Relaxed surfaces of MnIrRh (P4/mmm)

Miller indices refer to the conventional cell with roughly a = 3.8 Å, c = 11.2 Å. A slab's termination, or an adsorbate's site, needn't be the most stable one. Unless it was free, the lattice is the bulk crystal's, which may come from another functional.

A (001) slab (8 Ir, 8 Mn and 8 Rh atoms, net moment 1.4 μB), relaxed in r2SCAN with the first 12 atoms held:
24
Lattice="3.8176 0 0 0 3.8176 0 0 0 34.9796" pbc="T T F"
Mn 0 0 12.801
Mn 1.909 1.909 12.801
Ir 1.909 0 14.618
Ir 0 1.909 14.618
Mn 0 0 16.517
Rh 1.909 1.909 16.547
Rh 1.909 0 18.433
Rh 0 1.909 18.433
Mn 0 0 20.349
Rh 1.909 1.909 20.318
Ir 1.909 0 22.247
Ir 0 1.909 22.247
Rh 1.909 0 7.25
Rh 0 1.909 7.25
Mn 0 0 9.085
Rh 1.909 1.909 9.06
Ir 1.909 0 10.978
Ir 0 1.909 10.978
Mn 1.909 1.909 24.049
Mn 0 0 24.06
Ir 1.909 0 25.88
Ir 0 1.909 25.88
Rh 1.909 1.909 27.737
Mn 0 0 27.767

A (001) slab (8 Ir, 8 Mn and 8 Rh atoms, net moment 1.8 μB), relaxed in r2SCAN with the first 12 atoms held:
24
Lattice="3.8176 0 0 0 3.8176 0 0 0 34.9664" pbc="T T F"
Mn 0 0 12.702
Rh 1.909 1.909 12.732
Rh 1.909 0 14.618
Rh 0 1.909 14.618
Mn 0 0 16.534
Rh 1.909 1.909 16.504
Ir 1.909 0 18.433
Ir 0 1.909 18.433
Mn 0 0 20.249
Mn 1.909 1.909 20.249
Ir 1.909 0 22.066
Ir 0 1.909 22.066
Ir 1.909 0 7.237
Ir 0 1.909 7.237
Mn 0 0 8.967
Mn 1.909 1.909 8.959
Ir 1.909 0 10.813
Ir 0 1.909 10.813
Mn 0 0 23.951
Rh 1.909 1.909 23.993
Rh 1.909 0 25.873
Rh 0 1.909 25.873
Mn 0 0 27.736
Rh 1.909 1.909 27.739

A (111) slab (32 Ir, 32 Mn and 32 Rh atoms), relaxed in r2SCAN:
96
Lattice="5.3988 0 0 0 23.1634 0 0 0 25.6871" pbc="T T F"
Ir 1.363 8.814 7.342
Ir 4.036 8.814 7.342
Mn 2.699 6.681 8.059
Mn 0 18.213 8.091
Rh 2.699 18.157 8.14
Rh 0 6.695 8.152
Ir 1.369 12.361 8.159
Ir 4.03 12.361 8.159
Mn 0 10.331 8.907
Mn 2.699 10.317 8.947
Mn 2.699 21.892 8.905
Rh 1.339 4.589 9.004
Rh 4.06 4.589 9.004
Rh 1.367 16.061 8.974
Rh 4.032 16.061 8.974
Mn 0 21.872 8.974
Mn 0 2.387 9.738
Rh 0 13.946 9.718
Ir 1.36 19.8 9.686
Ir 4.039 19.8 9.686
Rh 2.699 2.416 9.805
Mn 2.699 13.921 9.784
Ir 1.346 8.255 9.878
Ir 4.053 8.255 9.878
Ir 1.357 0.259 10.534
Ir 4.042 0.259 10.534
Mn 0 6.083 10.744
Rh 2.699 6.07 10.714
Ir 1.349 11.756 10.701
Ir 4.049 11.756 10.701
Rh 0 17.609 10.658
Mn 2.699 17.625 10.655
Rh 1.352 15.456 11.549
Rh 4.046 15.456 11.549
Mn 0 21.272 11.458
Mn 2.699 21.277 11.476
Rh 1.347 3.912 11.558
Rh 4.052 3.912 11.558
Mn 0 9.686 11.613
Mn 2.699 9.682 11.589
Mn 2.699 1.735 12.359
Rh 0 1.757 12.383
Mn 0 13.309 12.41
Rh 2.699 13.325 12.448
Ir 1.347 19.188 12.371
Ir 4.052 19.188 12.371
Ir 1.352 7.602 12.488
Ir 4.047 7.602 12.488
Rh 2.699 17.016 13.24
Ir 1.352 22.739 13.199
Ir 4.047 22.739 13.199
Rh 0 5.42 13.304
Mn 2.699 5.442 13.328
Ir 1.347 11.153 13.316
Ir 4.052 11.153 13.316
Mn 0 17.032 13.277
Rh 1.347 3.265 14.129
Rh 4.052 3.265 14.129
Rh 1.352 14.885 14.139
Rh 4.046 14.885 14.139
Mn 0 20.655 14.074
Mn 2.699 20.659 14.098
Mn 0 9.069 14.229
Mn 2.699 9.064 14.211
Mn 0 1.095 14.942
Rh 2.699 1.107 14.973
Rh 0 12.732 15.029
Mn 2.699 12.716 15.032
Ir 1.349 18.585 14.986
Ir 4.049 18.585 14.986
Ir 1.357 6.918 15.153
Ir 4.042 6.918 15.153
Ir 1.346 22.086 15.809
Ir 4.053 22.086 15.809
Mn 0 4.79 15.949
Rh 2.699 4.761 15.881
Mn 2.699 16.42 15.904
Ir 1.36 10.541 16.001
Ir 4.039 10.541 16.001
Rh 0 16.395 15.969
Rh 1.339 2.588 16.683
Rh 4.06 2.588 16.683
Mn 0 8.468 16.713
Rh 1.367 14.28 16.713
Rh 4.032 14.28 16.713
Mn 2.699 20.024 16.741
Mn 2.699 8.449 16.782
Mn 0 20.01 16.78
Rh 0 0.482 17.535
Rh 2.699 12.184 17.547
Ir 1.369 17.981 17.529
Ir 4.03 17.981 17.529
Mn 2.699 0.497 17.628
Mn 0 12.128 17.596
Ir 1.363 21.527 18.345
Ir 4.036 21.527 18.345

A (100) slab (24 Ir, 24 Mn and 24 Rh atoms), relaxed in r2SCAN with the first 24 atoms held:
72
Lattice="3.8176 0 0 0 22.5254 0 0 0 23.8839" pbc="T T F"
Mn 0 0 10.988
Ir 1.909 1.817 10.988
Mn 0 3.716 10.988
Rh 1.909 5.631 10.988
Mn 0 7.547 10.988
Ir 1.909 9.446 10.988
Mn 0 11.263 10.988
Ir 1.909 13.079 10.988
Mn 0 14.978 10.988
Rh 1.909 16.894 10.988
Mn 0 18.81 10.988
Ir 1.909 20.709 10.988
Mn 1.909 0 12.896
Ir 0 1.817 12.896
Rh 1.909 3.746 12.896
Rh 0 5.631 12.896
Rh 1.909 7.517 12.896
Ir 0 9.446 12.896
Mn 1.909 11.263 12.896
Ir 0 13.079 12.896
Rh 1.909 15.008 12.896
Rh 0 16.894 12.896
Rh 1.909 18.78 12.896
Ir 0 20.709 12.896
Mn 0 0 7.066
Mn 0 11.263 7.066
Ir 1.909 1.806 7.239
Mn 0 3.739 7.17
Rh 1.909 5.631 7.245
Mn 0 7.523 7.17
Ir 1.909 9.457 7.239
Ir 1.909 13.068 7.239
Mn 0 15.002 7.17
Rh 1.909 16.894 7.245
Mn 0 18.786 7.17
Ir 1.909 20.72 7.239
Mn 1.909 0 9.07
Ir 0 1.835 9.06
Rh 1.909 3.753 9.082
Rh 0 5.631 9.089
Rh 1.909 7.509 9.082
Ir 0 9.428 9.06
Mn 1.909 11.263 9.07
Ir 0 13.098 9.06
Rh 1.909 15.016 9.082
Rh 0 16.894 9.089
Rh 1.909 18.772 9.082
Ir 0 20.691 9.06
Mn 0 0 14.827
Ir 1.909 1.831 14.828
Mn 0 3.736 14.79
Rh 1.909 5.631 14.793
Mn 0 7.526 14.79
Ir 1.909 9.432 14.828
Mn 0 11.263 14.827
Ir 1.909 13.094 14.828
Mn 0 14.999 14.79
Rh 1.909 16.894 14.793
Mn 0 18.789 14.79
Ir 1.909 20.694 14.828
Ir 0 1.865 16.634
Rh 1.909 3.722 16.637
Rh 0 5.631 16.613
Rh 1.909 7.54 16.637
Ir 0 9.398 16.634
Ir 0 13.128 16.634
Rh 1.909 14.985 16.637
Rh 0 16.894 16.613
Rh 1.909 18.803 16.637
Ir 0 20.66 16.634
Mn 1.909 0 16.888
Mn 1.909 11.263 16.888

A (110) slab (32 Ir, 32 Mn and 32 Rh atoms), relaxed in r2SCAN with the first 48 atoms held:
96
Lattice="5.3988 0 0 0 22.5254 0 0 0 23.788" pbc="T T F"
Mn 0 0 9.869
Mn 2.699 0 9.869
Rh 0 3.746 9.869
Mn 2.699 3.716 9.869
Rh 0 7.517 9.869
Mn 2.699 7.547 9.869
Mn 0 11.263 9.869
Mn 2.699 11.263 9.869
Rh 0 15.008 9.869
Mn 2.699 14.978 9.869
Rh 0 18.78 9.869
Mn 2.699 18.81 9.869
Ir 1.35 1.817 11.219
Ir 4.049 1.817 11.219
Rh 1.35 5.631 11.219
Rh 4.049 5.631 11.219
Ir 1.35 9.446 11.219
Ir 4.049 9.446 11.219
Ir 1.35 13.079 11.219
Ir 4.049 13.079 11.219
Rh 1.35 16.894 11.219
Rh 4.049 16.894 11.219
Ir 1.35 20.709 11.219
Ir 4.049 20.709 11.219
Mn 0 0 12.569
Mn 2.699 0 12.569
Mn 0 3.716 12.569
Rh 2.699 3.746 12.569
Mn 0 7.547 12.569
Rh 2.699 7.517 12.569
Mn 0 11.263 12.569
Mn 2.699 11.263 12.569
Mn 0 14.978 12.569
Rh 2.699 15.008 12.569
Mn 0 18.81 12.569
Rh 2.699 18.78 12.569
Ir 1.35 1.817 13.919
Ir 4.049 1.817 13.919
Rh 1.35 5.631 13.919
Rh 4.049 5.631 13.919
Ir 1.35 9.446 13.919
Ir 4.049 9.446 13.919
Ir 1.35 13.079 13.919
Ir 4.049 13.079 13.919
Rh 1.35 16.894 13.919
Rh 4.049 16.894 13.919
Ir 1.35 20.709 13.919
Ir 4.049 20.709 13.919
Mn 2.699 0 7.205
Mn 0 3.764 7.234
Mn 0 7.499 7.234
Mn 2.699 11.263 7.205
Mn 0 15.026 7.234
Mn 0 18.762 7.234
Mn 0 0 7.288
Rh 2.699 3.758 7.274
Rh 2.699 7.505 7.274
Mn 0 11.263 7.288
Rh 2.699 15.02 7.274
Rh 2.699 18.768 7.274
Ir 1.355 1.85 8.452
Ir 4.044 1.85 8.452
Rh 1.372 5.631 8.524
Rh 4.027 5.631 8.524
Ir 1.355 9.413 8.452
Ir 4.044 9.413 8.452
Ir 1.355 13.112 8.452
Ir 4.044 13.112 8.452
Rh 1.372 16.894 8.524
Rh 4.027 16.894 8.524
Ir 1.355 20.676 8.452
Ir 4.044 20.676 8.452
Mn 0 0 15.347
Mn 2.699 0 15.297
Rh 0 3.732 15.317
Mn 2.699 3.731 15.279
Rh 0 7.531 15.317
Mn 2.699 7.532 15.279
Mn 0 11.263 15.347
Mn 2.699 11.263 15.297
Rh 0 14.995 15.317
Mn 2.699 14.993 15.279
Rh 0 18.793 15.317
Mn 2.699 18.795 15.279
Ir 1.367 1.836 16.516
Ir 4.032 1.836 16.516
Rh 1.368 5.631 16.499
Rh 4.031 5.631 16.499
Ir 1.367 9.427 16.516
Ir 4.032 9.427 16.516
Ir 1.367 13.098 16.516
Ir 4.032 13.098 16.516
Rh 1.368 16.894 16.499
Rh 4.031 16.894 16.499
Ir 1.367 20.69 16.516
Ir 4.032 20.69 16.516

A (103) slab (32 Ir, 32 Mn and 32 Rh atoms), relaxed in r2SCAN with the first 48 atoms held:
96
Lattice="3.8176 0 0 0 32.1255 0 0 0 23.795" pbc="T T F"
Ir 1.909 14.615 9.847
Ir 1.909 30.677 9.847
Rh 1.909 1.265 9.884
Rh 1.909 3.949 9.89
Rh 1.909 6.632 9.896
Ir 1.909 9.345 9.933
Mn 1.909 11.98 9.89
Rh 1.909 17.328 9.884
Rh 1.909 20.011 9.89
Rh 1.909 22.694 9.896
Ir 1.909 25.408 9.933
Mn 1.909 28.043 9.89
Rh 0 2.588 11.228
Mn 0 10.619 11.228
Ir 0 13.254 11.185
Mn 0 15.946 11.201
Rh 0 18.65 11.228
Mn 0 26.682 11.228
Ir 0 29.316 11.185
Mn 0 32.009 11.201
Mn 0 5.292 11.256
Ir 0 7.984 11.271
Mn 0 21.355 11.256
Ir 0 24.047 11.271
Ir 1.909 11.893 12.524
Ir 1.909 27.955 12.524
Rh 1.909 1.227 12.567
Rh 1.909 3.91 12.573
Ir 1.909 6.623 12.61
Mn 1.909 9.258 12.567
Rh 1.909 14.606 12.561
Rh 1.909 17.289 12.567
Rh 1.909 19.973 12.573
Ir 1.909 22.686 12.61
Mn 1.909 25.321 12.567
Rh 1.909 30.669 12.561
Mn 0 2.57 13.933
Ir 0 5.262 13.948
Mn 0 7.897 13.905
Ir 0 10.532 13.862
Mn 0 13.224 13.877
Rh 0 15.928 13.905
Mn 0 18.633 13.933
Ir 0 21.325 13.948
Mn 0 23.96 13.905
Ir 0 26.594 13.862
Mn 0 29.287 13.877
Rh 0 31.991 13.905
Mn 1.909 14.702 7.153
Mn 1.909 30.765 7.153
Ir 1.909 1.319 7.307
Rh 1.909 3.942 7.288
Rh 1.909 6.66 7.338
Rh 1.909 9.341 7.291
Ir 1.909 17.381 7.307
Rh 1.909 20.004 7.288
Rh 1.909 22.722 7.338
Rh 1.909 25.404 7.291
Ir 1.909 12.057 7.372
Ir 1.909 28.12 7.372
Ir 0 16.022 8.407
Ir 0 32.085 8.407
Mn 0 2.634 8.545
Rh 0 5.305 8.519
Mn 0 13.347 8.547
Mn 0 18.697 8.545
Rh 0 21.368 8.519
Mn 0 29.41 8.547
Mn 0 8.011 8.579
Ir 0 10.702 8.558
Mn 0 24.074 8.579
Ir 0 26.765 8.558
Rh 1.909 11.915 15.245
Rh 1.909 27.978 15.245
Rh 1.909 1.202 15.292
Mn 1.909 6.529 15.294
Ir 1.909 9.175 15.262
Rh 1.909 14.568 15.263
Rh 1.909 17.265 15.292
Mn 1.909 22.591 15.294
Ir 1.909 25.238 15.262
Rh 1.909 30.631 15.263
Ir 1.909 3.872 15.363
Ir 1.909 19.935 15.363
Ir 0 7.836 16.43
Ir 0 23.899 16.43
Ir 0 2.559 16.489
Mn 0 10.55 16.49
Rh 0 13.265 16.457
Mn 0 15.925 16.536
Ir 0 18.622 16.489
Mn 0 26.613 16.49
Rh 0 29.328 16.457
Mn 0 31.988 16.536
Mn 0 5.189 16.624
Mn 0 21.252 16.624

A (102) slab (32 Ir, 32 Mn and 32 Rh atoms, net moment 1.1 μB), relaxed in r2SCAN with the first 36 atoms held:
96
Lattice="3.8176 0 0 0 27.2135 0 0 0 26.9796" pbc="T T F"
Rh 1.909 2.519 11.405
Mn 0 9.322 11.405
Rh 1.909 16.126 11.405
Mn 0 22.929 11.405
Rh 1.909 13.494 11.927
Rh 1.909 27.101 11.927
Ir 0 6.748 11.966
Ir 0 20.355 11.966
Ir 1.909 10.826 12.424
Ir 1.909 24.433 12.424
Mn 0 4.105 12.48
Mn 0 17.712 12.48
Rh 0 1.448 12.985
Mn 1.909 8.251 12.985
Rh 0 15.055 12.985
Mn 1.909 21.858 12.985
Ir 1.909 5.677 13.546
Mn 0 12.398 13.49
Ir 1.909 19.283 13.546
Mn 0 26.005 13.49
Rh 1.909 3.009 14.043
Ir 0 9.755 14.004
Rh 1.909 16.616 14.043
Ir 0 23.362 14.004
Rh 1.909 0.377 14.565
Mn 0 7.18 14.565
Rh 1.909 13.984 14.565
Mn 0 20.787 14.565
Ir 0 4.606 15.125
Rh 1.909 11.352 15.087
Ir 0 18.212 15.125
Rh 1.909 24.958 15.087
Mn 0 1.963 15.64
Ir 1.909 8.684 15.584
Mn 0 15.569 15.64
Ir 1.909 22.291 15.584
Mn 0 3.11 7.294
Ir 1.909 9.903 7.362
Ir 1.909 23.488 7.369
Ir 0 0.47 7.848
Rh 1.909 7.27 7.817
Rh 1.909 20.853 7.827
Ir 0 14.119 7.881
Mn 0 11.51 8.176
Mn 0 25.084 8.176
Rh 1.909 4.718 8.291
Rh 1.909 18.271 8.371
Rh 1.909 2.02 8.738
Ir 0 22.432 8.735
Ir 0 8.848 8.754
Rh 1.909 15.626 8.802
Ir 1.909 12.975 9.248
Ir 1.909 26.588 9.215
Mn 0 6.245 9.332
Mn 0 19.828 9.338
Rh 0 3.64 9.825
Mn 1.909 10.416 9.814
Rh 0 17.216 9.794
Mn 1.909 24.018 9.82
Mn 0 0.965 10.375
Ir 1.909 7.83 10.392
Mn 0 14.572 10.375
Ir 1.909 21.428 10.387
Rh 1.909 5.165 10.904
Ir 0 11.922 10.855
Rh 1.909 18.769 10.9
Ir 0 25.527 10.856
Mn 1.909 6.104 16.138
Rh 0 12.919 16.125
Mn 1.909 19.717 16.145
Rh 0 26.514 16.134
Mn 0 10.258 16.62
Mn 0 23.869 16.619
Ir 1.909 3.513 16.73
Ir 1.909 17.128 16.723
Ir 0 7.599 17.167
Rh 1.909 14.512 17.247
Ir 0 21.244 17.206
Rh 1.909 0.898 17.258
Mn 0 5.061 17.721
Rh 1.909 11.871 17.73
Mn 0 18.694 17.729
Rh 1.909 25.467 17.694
Ir 0 16.106 18.247
Rh 1.909 22.855 18.2
Ir 0 2.478 18.25
Rh 1.909 9.252 18.257
Ir 1.909 20.17 18.641
Ir 1.909 6.531 18.73
Mn 0 13.446 18.726
Mn 0 27.001 18.743
Rh 0 24.345 19.136
Rh 0 10.802 19.153
Mn 1.909 3.944 19.324
Mn 1.909 17.561 19.313
Mn 0 8.153 19.709

A (201) slab (24 Ir, 24 Mn and 24 Rh atoms, net moment 0.3 μB), relaxed in r2SCAN with the first 30 atoms held:
72
Lattice="3.8176 0 0 0 22.8466 0 0 0 26.2387" pbc="T T F"
Ir 0 8.994 10.934
Ir 1.909 20.418 10.934
Mn 1.909 10.785 11.237
Mn 0 22.209 11.237
Ir 1.909 1.153 11.541
Ir 0 12.576 11.541
Mn 0 3.025 11.858
Rh 1.909 14.478 11.863
Rh 1.909 4.914 12.178
Rh 0 16.338 12.178
Mn 0 6.803 12.499
Rh 1.909 18.197 12.493
Ir 1.909 8.675 12.816
Ir 0 20.099 12.816
Mn 0 10.466 13.119
Mn 1.909 21.89 13.119
Ir 0 0.834 13.423
Ir 1.909 12.257 13.423
Rh 1.909 2.736 13.745
Mn 0 14.13 13.74
Rh 0 4.595 14.06
Rh 1.909 16.019 14.06
Rh 1.909 6.455 14.375
Mn 0 17.908 14.38
Ir 0 8.356 14.698
Ir 1.909 19.78 14.698
Mn 1.909 10.148 15.001
Mn 0 21.571 15.001
Ir 1.909 0.515 15.305
Ir 0 11.939 15.305
Ir 1.909 21.066 7.343
Mn 0 0.007 7.395
Ir 1.909 1.775 7.848
Mn 0 3.695 8.097
Rh 1.909 15.107 8.258
Rh 1.909 5.547 8.492
Rh 0 16.939 8.552
Mn 0 7.427 8.743
Rh 1.909 18.811 8.745
Ir 0 20.696 9.042
Ir 1.909 9.312 9.132
Mn 0 11.138 9.271
Mn 1.909 22.531 9.358
Ir 0 1.501 9.647
Ir 1.909 12.949 9.68
Rh 1.909 3.38 9.987
Mn 0 14.778 10.009
Rh 0 5.234 10.306
Rh 1.909 16.662 10.34
Rh 1.909 7.089 10.619
Mn 0 18.555 10.628
Mn 0 2.405 15.608
Rh 1.909 13.808 15.623
Rh 1.909 4.276 15.934
Rh 0 15.67 15.914
Mn 0 6.13 16.248
Rh 1.909 17.606 16.285
Ir 0 19.461 16.512
Ir 1.909 7.986 16.577
Mn 0 9.806 16.87
Mn 1.909 21.228 17.03
Ir 0 0.248 17.099
Ir 1.909 11.614 17.213
Rh 1.909 2.076 17.423
Mn 0 13.497 17.523
Rh 0 3.958 17.725
Rh 1.909 15.387 17.723
Mn 0 17.24 18.016
Rh 1.909 5.842 18.075
Ir 0 7.671 18.366
Mn 1.909 9.437 18.84
Ir 0 11.231 18.937
